Relaxed structures from a DFT study of RhCl(PF3) adsorbed on Rh(111) precovered with 6.0 Cl per nm²

They can include metastable forms and reference structures, such as a clean host or a free molecule. Learned potentials proposed many of the starting structures, and made any amorphous part.

A slab (Cl7F3PRh65), relaxed in rev-vdW-DF2 with the first 32 atoms held:
76
Lattice="10.7803 0 0 -5.3901 9.336 0 0 0 25" pbc="T T F"
Rh 0 1.556 6
Rh 2.695 1.556 6
Rh 5.39 1.556 6
Rh 8.085 1.556 6
Rh -1.347 3.89 6
Rh 1.347 3.89 6
Rh 4.043 3.89 6
Rh 6.738 3.89 6
Rh -2.695 6.224 6
Rh 0 6.224 6
Rh 2.695 6.224 6
Rh 5.39 6.224 6
Rh -4.043 8.558 6
Rh -1.348 8.558 6
Rh 1.348 8.558 6
Rh 4.043 8.558 6
Rh 1.347 0.778 8.2
Rh 4.043 0.778 8.2
Rh 6.738 0.778 8.2
Rh 9.433 0.778 8.2
Rh 0 3.112 8.2
Rh 2.695 3.112 8.2
Rh 5.39 3.112 8.2
Rh 8.085 3.112 8.2
Rh -1.347 5.446 8.2
Rh 1.347 5.446 8.2
Rh 4.043 5.446 8.2
Rh 6.738 5.446 8.2
Rh -2.695 7.78 8.2
Rh 0 7.78 8.2
Rh 2.695 7.78 8.2
Rh 5.39 7.78 8.2
Rh -0.004 0.016 10.368
Rh 2.682 0 10.37
Rh 5.388 0.013 10.394
Rh 1.348 2.341 10.392
Rh 4.048 2.341 10.368
Rh 6.739 2.338 10.369
Rh 9.418 2.326 10.363
Rh -0.001 4.676 10.384
Rh 2.699 4.666 10.359
Rh 5.399 4.68 10.396
Rh 8.083 4.65 10.4
Rh -1.343 7.014 10.391
Rh 1.329 7.007 10.408
Rh 4.031 7 10.363
Rh 6.737 7.002 10.352
Rh 2.698 9.329 10.365
Rh 8.089 1.521 12.545
Rh 5.395 1.572 12.513
Rh -1.322 3.866 12.55
Rh 1.385 3.896 12.533
Rh 4.03 3.913 12.542
Rh -2.71 6.24 12.498
Rh 2.68 6.223 12.55
Rh 5.395 6.225 12.534
Rh -4.044 8.565 12.519
Rh 4.027 8.557 12.512
Rh 2.679 1.538 12.557
Rh -0.009 1.565 12.552
Rh -0.027 6.269 12.607
Rh -1.374 8.564 12.572
Rh 1.354 8.556 12.559
Rh 6.783 3.921 12.676
Cl 5.358 7.778 14.401
Cl 3.291 0.376 14.548
Cl 5.607 3.039 14.49
Cl 2.577 4.826 14.488
Cl 7.488 0.229 14.559
Cl -0.609 2.775 14.593
Rh -2.367 4.948 14.665
Cl -0.44 6.266 14.945
P 7.346 5.651 16.404
F 5.781 5.511 16.54
F -3.3 7.162 16.828
F 7.737 4.997 17.789

A slab (Cl7F3PRh65), relaxed in rev-vdW-DF2 with the first 32 atoms held:
76
Lattice="10.7803 0 0 -5.3901 9.336 0 0 0 25" pbc="T T F"
Rh 0 1.556 6
Rh 2.695 1.556 6
Rh 5.39 1.556 6
Rh 8.085 1.556 6
Rh -1.347 3.89 6
Rh 1.347 3.89 6
Rh 4.043 3.89 6
Rh 6.738 3.89 6
Rh -2.695 6.224 6
Rh 0 6.224 6
Rh 2.695 6.224 6
Rh 5.39 6.224 6
Rh -4.043 8.558 6
Rh -1.348 8.558 6
Rh 1.348 8.558 6
Rh 4.043 8.558 6
Rh 1.347 0.778 8.2
Rh 4.043 0.778 8.2
Rh 6.738 0.778 8.2
Rh 9.433 0.778 8.2
Rh 0 3.112 8.2
Rh 2.695 3.112 8.2
Rh 5.39 3.112 8.2
Rh 8.085 3.112 8.2
Rh -1.347 5.446 8.2
Rh 1.347 5.446 8.2
Rh 4.043 5.446 8.2
Rh 6.738 5.446 8.2
Rh -2.695 7.78 8.2
Rh 0 7.78 8.2
Rh 2.695 7.78 8.2
Rh 5.39 7.78 8.2
Rh 1.345 2.339 10.339
Rh 8.083 4.664 10.344
Rh 6.729 7.009 10.35
Rh 5.39 0 10.392
Rh 10.766 0.009 10.36
Rh 4.036 2.331 10.362
Rh 6.737 2.338 10.392
Rh 9.426 2.338 10.394
Rh 0.02 4.673 10.364
Rh 2.7 4.689 10.435
Rh 5.372 4.674 10.358
Rh -1.351 7.003 10.399
Rh 1.339 7.002 10.396
Rh 4.029 6.994 10.413
Rh -2.696 9.329 10.398
Rh 2.706 9.333 10.389
Rh 2.678 1.549 12.527
Rh 5.38 1.547 12.548
Rh -0.007 1.573 12.531
Rh -1.347 3.872 12.529
Rh 1.362 3.88 12.534
Rh 6.758 3.879 12.518
Rh -2.706 6.248 12.501
Rh 5.358 6.208 12.524
Rh -4.054 8.569 12.547
Rh 1.369 8.604 12.493
Rh 8.084 1.555 12.583
Rh 4.036 3.88 12.568
Rh -0.019 6.175 12.566
Rh -1.369 8.566 12.598
Rh 4.04 8.568 12.569
Rh 2.677 6.24 12.916
Cl 1.368 2.321 14.431
Cl 6.809 5.461 14.365
Cl 4.787 2.7 14.518
Cl 5.412 8.525 14.527
Cl -0.751 5 14.566
Rh 0.873 7.445 14.587
Cl 8.109 1.553 14.864
Cl -1.159 8.544 14.986
P 2.766 6.22 15.181
F 4.17 5.534 15.502
F 1.955 5.191 16.082
F 3.033 7.391 16.247

A slab (Cl7F3PRh65), relaxed in rev-vdW-DF2 with the first 32 atoms held:
76
Lattice="10.7803 0 0 -5.3901 9.336 0 0 0 25" pbc="T T F"
Rh 0 1.556 6
Rh 2.695 1.556 6
Rh 5.39 1.556 6
Rh 8.085 1.556 6
Rh -1.347 3.89 6
Rh 1.347 3.89 6
Rh 4.043 3.89 6
Rh 6.738 3.89 6
Rh -2.695 6.224 6
Rh 0 6.224 6
Rh 2.695 6.224 6
Rh 5.39 6.224 6
Rh -4.043 8.558 6
Rh -1.348 8.558 6
Rh 1.348 8.558 6
Rh 4.043 8.558 6
Rh 1.347 0.778 8.2
Rh 4.043 0.778 8.2
Rh 6.738 0.778 8.2
Rh 9.433 0.778 8.2
Rh 0 3.112 8.2
Rh 2.695 3.112 8.2
Rh 5.39 3.112 8.2
Rh 8.085 3.112 8.2
Rh -1.347 5.446 8.2
Rh 1.347 5.446 8.2
Rh 4.043 5.446 8.2
Rh 6.738 5.446 8.2
Rh -2.695 7.78 8.2
Rh 0 7.78 8.2
Rh 2.695 7.78 8.2
Rh 5.39 7.78 8.2
Rh 2.706 0.006 10.387
Rh 5.388 0.005 10.39
Rh -1.336 2.335 10.394
Rh 1.339 2.337 10.353
Rh 4.035 2.337 10.358
Rh 6.746 2.343 10.364
Rh 0.013 4.661 10.383
Rh 2.699 4.686 10.386
Rh 5.379 4.677 10.395
Rh 8.085 4.663 10.4
Rh -4.048 7.01 10.376
Rh -1.349 7 10.393
Rh 1.346 6.999 10.352
Rh 2.697 9.326 10.351
Rh 5.381 9.329 10.362
Rh 4.033 6.995 10.451
Rh 0.006 1.546 12.548
Rh 2.723 1.54 12.515
Rh 5.41 1.554 12.543
Rh 8.088 1.556 12.518
Rh 1.332 3.918 12.545
Rh 4.038 3.937 12.531
Rh -2.691 6.236 12.547
Rh -0.026 6.191 12.502
Rh -4.047 8.557 12.526
Rh 1.344 8.578 12.486
Rh -1.322 3.89 12.578
Rh 6.749 3.855 12.554
Rh 5.399 6.244 12.587
Rh -1.342 8.571 12.592
Rh 4.001 8.567 12.573
Rh 2.683 6.27 12.895
Cl 2.675 3.094 14.362
Cl 0.957 0.41 14.513
Cl 8.535 0.433 14.528
Cl 5.979 2.715 14.541
Cl 6.819 6.167 14.525
Rh 0.796 7.299 14.551
Cl -1.054 3.972 14.842
Cl -1.134 8.498 14.996
P 2.756 6.228 15.192
F 4.107 5.418 15.467
F 1.908 5.324 16.202
F 3.18 7.403 16.178

A slab (Cl7F3PRh65), relaxed in rev-vdW-DF2 with the first 32 atoms held:
76
Lattice="10.7803 0 0 -5.3901 9.336 0 0 0 25" pbc="T T F"
Rh 0 1.556 6
Rh 2.695 1.556 6
Rh 5.39 1.556 6
Rh 8.085 1.556 6
Rh -1.347 3.89 6
Rh 1.347 3.89 6
Rh 4.043 3.89 6
Rh 6.738 3.89 6
Rh -2.695 6.224 6
Rh 0 6.224 6
Rh 2.695 6.224 6
Rh 5.39 6.224 6
Rh -4.043 8.558 6
Rh -1.348 8.558 6
Rh 1.348 8.558 6
Rh 4.043 8.558 6
Rh 1.347 0.778 8.2
Rh 4.043 0.778 8.2
Rh 6.738 0.778 8.2
Rh 9.433 0.778 8.2
Rh 0 3.112 8.2
Rh 2.695 3.112 8.2
Rh 5.39 3.112 8.2
Rh 8.085 3.112 8.2
Rh -1.347 5.446 8.2
Rh 1.347 5.446 8.2
Rh 4.043 5.446 8.2
Rh 6.738 5.446 8.2
Rh -2.695 7.78 8.2
Rh 0 7.78 8.2
Rh 2.695 7.78 8.2
Rh 5.39 7.78 8.2
Rh 1.338 2.34 10.338
Rh 8.079 4.666 10.346
Rh -0.007 0.01 10.363
Rh 2.69 0 10.393
Rh 5.39 0.009 10.405
Rh 4.038 2.328 10.358
Rh 6.732 2.334 10.372
Rh 9.421 2.335 10.4
Rh 0 4.674 10.386
Rh 2.689 4.668 10.4
Rh 5.384 4.681 10.385
Rh -4.037 7.006 10.356
Rh -1.349 7.012 10.387
Rh 1.34 7.019 10.397
Rh 4.03 7 10.365
Rh 2.707 9.334 10.368
Rh -0.012 1.574 12.546
Rh 2.666 1.556 12.538
Rh 5.351 1.57 12.536
Rh 1.332 3.89 12.544
Rh 4.038 3.898 12.539
Rh 6.755 3.905 12.528
Rh -2.676 6.221 12.536
Rh 0.01 6.227 12.548
Rh 5.387 6.219 12.526
Rh -4.027 8.559 12.521
Rh 4.038 8.562 12.519
Rh 8.093 1.53 12.553
Rh -1.359 3.9 12.557
Rh 2.696 6.196 12.577
Rh 1.344 8.547 12.624
Rh -1.371 8.57 12.571
Cl 1.293 2.315 14.441
Cl 5.488 7.774 14.402
Cl 4.912 2.9 14.512
Cl -2.627 4.704 14.454
Cl 7.477 0.362 14.6
Cl 2.565 6.118 14.915
Cl -1.4 8.545 14.91
Rh 0.537 7.262 14.961
F -0.043 4.503 16.493
P -0.108 6.069 16.618
F -1.569 6.209 17.18
F 0.678 6.206 17.978

A slab (Cl7F3PRh65), relaxed in rev-vdW-DF2 with the first 32 atoms held:
76
Lattice="10.7803 0 0 -5.3901 9.336 0 0 0 25" pbc="T T F"
Rh 0 1.556 6
Rh 2.695 1.556 6
Rh 5.39 1.556 6
Rh 8.085 1.556 6
Rh -1.347 3.89 6
Rh 1.347 3.89 6
Rh 4.043 3.89 6
Rh 6.738 3.89 6
Rh -2.695 6.224 6
Rh 0 6.224 6
Rh 2.695 6.224 6
Rh 5.39 6.224 6
Rh -4.043 8.558 6
Rh -1.348 8.558 6
Rh 1.348 8.558 6
Rh 4.043 8.558 6
Rh 1.347 0.778 8.2
Rh 4.043 0.778 8.2
Rh 6.738 0.778 8.2
Rh 9.433 0.778 8.2
Rh 0 3.112 8.2
Rh 2.695 3.112 8.2
Rh 5.39 3.112 8.2
Rh 8.085 3.112 8.2
Rh -1.347 5.446 8.2
Rh 1.347 5.446 8.2
Rh 4.043 5.446 8.2
Rh 6.738 5.446 8.2
Rh -2.695 7.78 8.2
Rh 0 7.78 8.2
Rh 2.695 7.78 8.2
Rh 5.39 7.78 8.2
Rh 1.349 2.333 10.344
Rh 5.375 0.003 10.358
Rh 8.083 0.003 10.368
Rh 10.771 0.013 10.359
Rh 4.045 2.322 10.41
Rh 6.723 2.342 10.381
Rh 9.413 2.341 10.403
Rh -2.695 4.673 10.351
Rh 0.008 4.676 10.373
Rh 2.691 4.669 10.407
Rh 5.372 4.67 10.363
Rh -4.042 7.01 10.352
Rh -1.358 7.007 10.41
Rh 1.33 6.99 10.37
Rh 4.036 6.994 10.388
Rh -2.687 9.321 10.448
Rh 1.339 8.531 12.43
Rh -0.031 1.57 12.527
Rh -1.348 3.885 12.533
Rh 1.352 3.883 12.525
Rh 6.739 3.876 12.523
Rh 5.353 6.214 12.512
Rh -2.718 6.26 12.516
Rh 4.019 8.576 12.528
Rh 2.688 1.554 12.564
Rh 5.381 1.565 12.568
Rh 8.071 1.556 12.567
Rh 4.029 3.885 12.593
Rh -0.01 6.208 12.626
Rh 2.693 6.228 12.608
Rh -4.075 8.576 12.574
Rh -1.369 8.58 12.836
Cl 1.266 2.309 14.405
Cl 6.74 5.411 14.354
Cl 5.256 8.524 14.523
Cl 6.838 1.373 14.589
Cl -0.75 5.005 14.57
Rh 0.53 7.87 14.636
Cl 4.115 3.727 14.869
Cl 2.478 6.608 14.961
P -1.472 8.608 15.229
F -2.823 7.855 15.538
F 3.533 0.743 15.629
F -0.888 8.257 16.73

A slab (Cl6Rh64), relaxed in rev-vdW-DF2 with the first 32 atoms held:
70
Lattice="10.7803 0 0 -5.3901 9.336 0 0 0 25" pbc="T T F"
Rh 0 1.556 6
Rh 2.695 1.556 6
Rh 5.39 1.556 6
Rh 8.085 1.556 6
Rh -1.347 3.89 6
Rh 1.347 3.89 6
Rh 4.043 3.89 6
Rh 6.738 3.89 6
Rh -2.695 6.224 6
Rh 0 6.224 6
Rh 2.695 6.224 6
Rh 5.39 6.224 6
Rh -4.043 8.558 6
Rh -1.348 8.558 6
Rh 1.348 8.558 6
Rh 4.043 8.558 6
Rh 1.347 0.778 8.2
Rh 4.043 0.778 8.2
Rh 6.738 0.778 8.2
Rh 9.433 0.778 8.2
Rh 0 3.112 8.2
Rh 2.695 3.112 8.2
Rh 5.39 3.112 8.2
Rh 8.085 3.112 8.2
Rh -1.347 5.446 8.2
Rh 1.347 5.446 8.2
Rh 4.043 5.446 8.2
Rh 6.738 5.446 8.2
Rh -2.695 7.78 8.2
Rh 0 7.78 8.2
Rh 2.695 7.78 8.2
Rh 5.39 7.78 8.2
Rh 1.339 2.334 10.345
Rh 5.39 0.009 10.378
Rh 8.091 0.011 10.397
Rh 10.767 0.015 10.366
Rh -1.354 2.345 10.407
Rh 4.039 2.324 10.364
Rh 6.74 2.339 10.4
Rh 0.008 4.669 10.365
Rh 2.699 4.657 10.389
Rh 5.383 4.669 10.358
Rh 8.086 4.662 10.356
Rh -4.039 7.008 10.354
Rh -1.357 6.996 10.384
Rh 1.341 7.001 10.382
Rh 4.047 7.007 10.38
Rh -2.71 9.335 10.389
Rh 2.683 1.534 12.539
Rh -0.006 1.577 12.536
Rh 1.372 3.903 12.544
Rh 6.758 3.883 12.523
Rh 2.69 6.23 12.52
Rh 5.345 6.214 12.521
Rh -2.691 6.269 12.532
Rh 1.336 8.549 12.524
Rh -1.349 8.558 12.519
Rh 5.37 1.525 12.573
Rh 8.077 1.56 12.585
Rh -1.324 3.909 12.559
Rh 4.029 3.882 12.56
Rh 0.025 6.248 12.575
Rh -4.051 8.573 12.563
Rh 4.017 8.558 12.569
Cl 1.342 2.346 14.433
Cl 6.723 5.452 14.378
Cl 4.747 2.709 14.529
Cl -0.687 5.184 14.548
Cl 5.347 8.499 14.531
Cl 8.169 1.685 14.851
